Relaxed point defects in NbTaC2 (P4/mmm)

Each is one defect in a periodic cell, named by the atoms that it adds and removes. Nearby atoms may have rearranged, and its site needn't be the most stable one. Unless it was free, the lattice is the bulk crystal's, which may come from another functional.

One interstitial H atom (C8HNb4Ta4), relaxed in r2SCAN with the lattice free:
17
Lattice="3.1939 3.1575 -4.4861 -3.1939 3.1575 -4.4861 0 6.3508 0.0252" pbc="T T T"
C 0.012 6.272 -6.733
C 0.008 9.449 -6.719
Ta -1.586 11.051 -6.661
H 1.608 8.761 -5.053
Nb -3.039 3.195 -4.459
Nb -0.132 3.195 -4.459
C -1.586 4.745 -4.515
C 1.608 4.695 -4.487
Nb -3.118 6.244 -4.502
Nb -0.054 6.244 -4.502
C -1.586 7.867 -4.474
C 1.608 7.82 -4.441
Ta -1.586 4.666 -2.371
Ta 1.608 4.719 -2.25
C 0.01 3.115 -2.246
C 0.014 6.292 -2.233
Ta -1.586 7.872 -2.22
